Relaxed crystal structures

Li2PtF (R-3m), relaxed in r2SCAN:
{"group": "R-3m", "cell": {"a": 2.757, "c": 19.797}, "sites": [["Li", "6c", 0, 0, 0.2256], ["Pt", "3a", 0, 0, 0], ["F", "3b", 0, 0, 0.5]]}

Na2PdF (R-3m), relaxed in r2SCAN:
{"group": "R-3m", "cell": {"a": 3.027, "c": 22.624}, "sites": [["Na", "6c", 0, 0, 0.2295], ["Pd", "3a", 0, 0, 0], ["F", "3b", 0, 0, 0.5]]}

Li2IrF (R-3m), relaxed in r2SCAN:
{"group": "R-3m", "cell": {"a": 2.678, "c": 20.332}, "sites": [["Li", "6c", 0, 0, 0.2246], ["Ir", "3a", 0, 0, 0], ["F", "3b", 0, 0, 0.5]]}

Li2RhF (R-3m), relaxed in r2SCAN:
{"group": "R-3m", "cell": {"a": 2.684, "c": 20.277}, "sites": [["Li", "6c", 0, 0, 0.2249], ["Rh", "3a", 0, 0, 0], ["F", "3b", 0, 0, 0.5]]}

Li2RhF (R-3m), relaxed in PBEsol:
{"group": "R-3m", "cell": {"a": 2.665, "c": 20.273}, "sites": [["Li", "6c", 0, 0, 0.225], ["Rh", "3a", 0, 0, 0], ["F", "3b", 0, 0, 0.5]]}

Li2RuF (R-3m), relaxed in r2SCAN:
{"group": "R-3m", "cell": {"a": 2.658, "c": 21.003}, "sites": [["Li", "6c", 0, 0, 0.2231], ["Ru", "3a", 0, 0, 0], ["F", "3b", 0, 0, 0.5]]}

Li2IrF (R-3m), relaxed in r2SCAN:
{"group": "R-3m", "cell": {"a": 2.672, "c": 21.387}, "sites": [["Li", "6c", 0, 0, 0.1119], ["Ir", "3a", 0, 0, 0], ["F", "3b", 0, 0, 0.5]]}
